Relaxed structures: Fm-3m Pb(110) on P6/mmm NdGa2(10-11)

4 cells of Pb(110) on 3 of NdGa2(10-11), with [1-1-2] along [2-1-1-3]; the film is strained by +4.4% and −1.5% in the plane and −1.6% along its normal. The learned potential PET-MAD placed the film on the substrate, for up to three pairs of terminations. DFT then relaxed up to 6 Å on each side of the interface, with the rest of the substrate held and the rest of the film rigid, and the same atoms of each slab alone.

The interface (Ga30Nd15Pb28), relaxed in r2SCAN+rVV10:
73
Lattice="2.116 5.6444 0 -10.58 5.6444 0 0 0 38.4" pbc="T T F"
Ga -6.354 3.839 7.043
Ga -2.123 3.839 7.043
Ga -8.47 9.483 7.043
Nd -0.005 1.673 7.264
Nd -6.353 7.317 7.264
Nd -2.121 7.317 7.264
Ga -8.47 4.878 7.772
Ga -4.238 4.878 7.772
Ga -0.006 4.878 7.772
Ga -8.47 6.664 9.562
Ga -4.237 6.664 9.562
Ga -0.005 6.664 9.562
Nd -6.342 4.206 10.245
Nd -2.11 4.206 10.245
Nd -8.458 9.851 10.245
Ga -0.006 1.763 10.601
Ga -6.353 7.407 10.601
Ga -2.122 7.407 10.601
Ga -4.232 3.31 12.546
Ga 0 3.311 12.546
Ga -6.348 8.955 12.546
Nd -8.464 6.529 13.01
Nd -4.232 6.529 13.01
Nd 0 6.529 13.01
Ga -6.348 4.104 13.475
Ga -2.116 4.104 13.475
Ga -8.464 9.748 13.475
Ga -0.009 0.073 15.312
Ga -6.339 5.706 15.318
Ga -2.12 5.696 15.338
Nd -4.243 3.245 15.793
Nd -0.012 3.258 15.758
Nd -6.316 8.891 15.772
Ga -8.464 6.413 16.273
Ga -4.23 6.432 16.287
Ga -0.007 6.42 16.31
Ga -8.466 8.2 17.933
Ga -2.112 2.516 18.02
Ga -4.223 8.053 18.115
Nd -10.547 5.715 18.584
Nd -6.375 5.657 18.561
Nd -2.115 5.691 18.703
Ga -4.246 3.484 18.917
Ga 0.012 3.478 18.904
Ga -6.344 9.138 18.893
Pb -8.228 7.683 20.759
Pb -2.185 2.509 20.984
Pb -4.751 7.361 20.969
Pb 0.505 4.984 21.382
Pb -8.449 4.588 21.643
Pb -5.005 4.193 21.663
Pb -2.267 5.956 22.754
Pb 0.301 2.232 23.151
Pb -3.298 2.987 24.518
Pb 0.788 5.542 24.636
Pb -5.429 5.748 24.626
Pb -7.407 8.572 24.576
Pb -0.194 2.938 26.263
Pb -8.658 5.761 26.263
Pb -2.31 5.761 26.263
Pb -4.426 8.583 26.263
Pb -3.364 2.936 27.97
Pb -5.48 5.759 27.97
Pb 0.868 5.759 27.97
Pb -7.596 8.581 27.97
Pb -0.201 2.938 29.789
Pb -8.665 5.76 29.789
Pb -2.317 5.76 29.789
Pb -4.433 8.582 29.789
Pb -3.363 2.93 31.232
Pb -5.479 5.752 31.232
Pb 0.869 5.752 31.232
Pb -7.595 8.575 31.232

The strained slab of Fm-3m Pb(110) alone (Pb28), relaxed in r2SCAN+rVV10:
28
Lattice="2.116 5.6444 0 -10.58 5.6444 0 0 0 23.04" pbc="T T F"
Pb -3.445 2.936 6.673
Pb -5.56 5.756 6.672
Pb 0.788 5.757 6.672
Pb -7.677 8.58 6.672
Pb -0.273 2.937 8.041
Pb -8.736 5.759 8.041
Pb -2.387 5.759 8.041
Pb -4.506 8.58 8.041
Pb -3.446 2.936 9.847
Pb -5.562 5.758 9.847
Pb 0.786 5.758 9.847
Pb -7.677 8.581 9.847
Pb -0.271 2.936 11.539
Pb -8.735 5.758 11.539
Pb -2.387 5.758 11.539
Pb -4.503 8.581 11.539
Pb -3.441 2.934 13.246
Pb -5.557 5.756 13.246
Pb 0.791 5.756 13.246
Pb -7.673 8.579 13.246
Pb -0.278 2.936 15.066
Pb -8.742 5.758 15.066
Pb -2.394 5.758 15.066
Pb -4.51 8.58 15.066
Pb -3.44 2.928 16.509
Pb -5.556 5.75 16.509
Pb 0.792 5.75 16.509
Pb -7.672 8.572 16.509
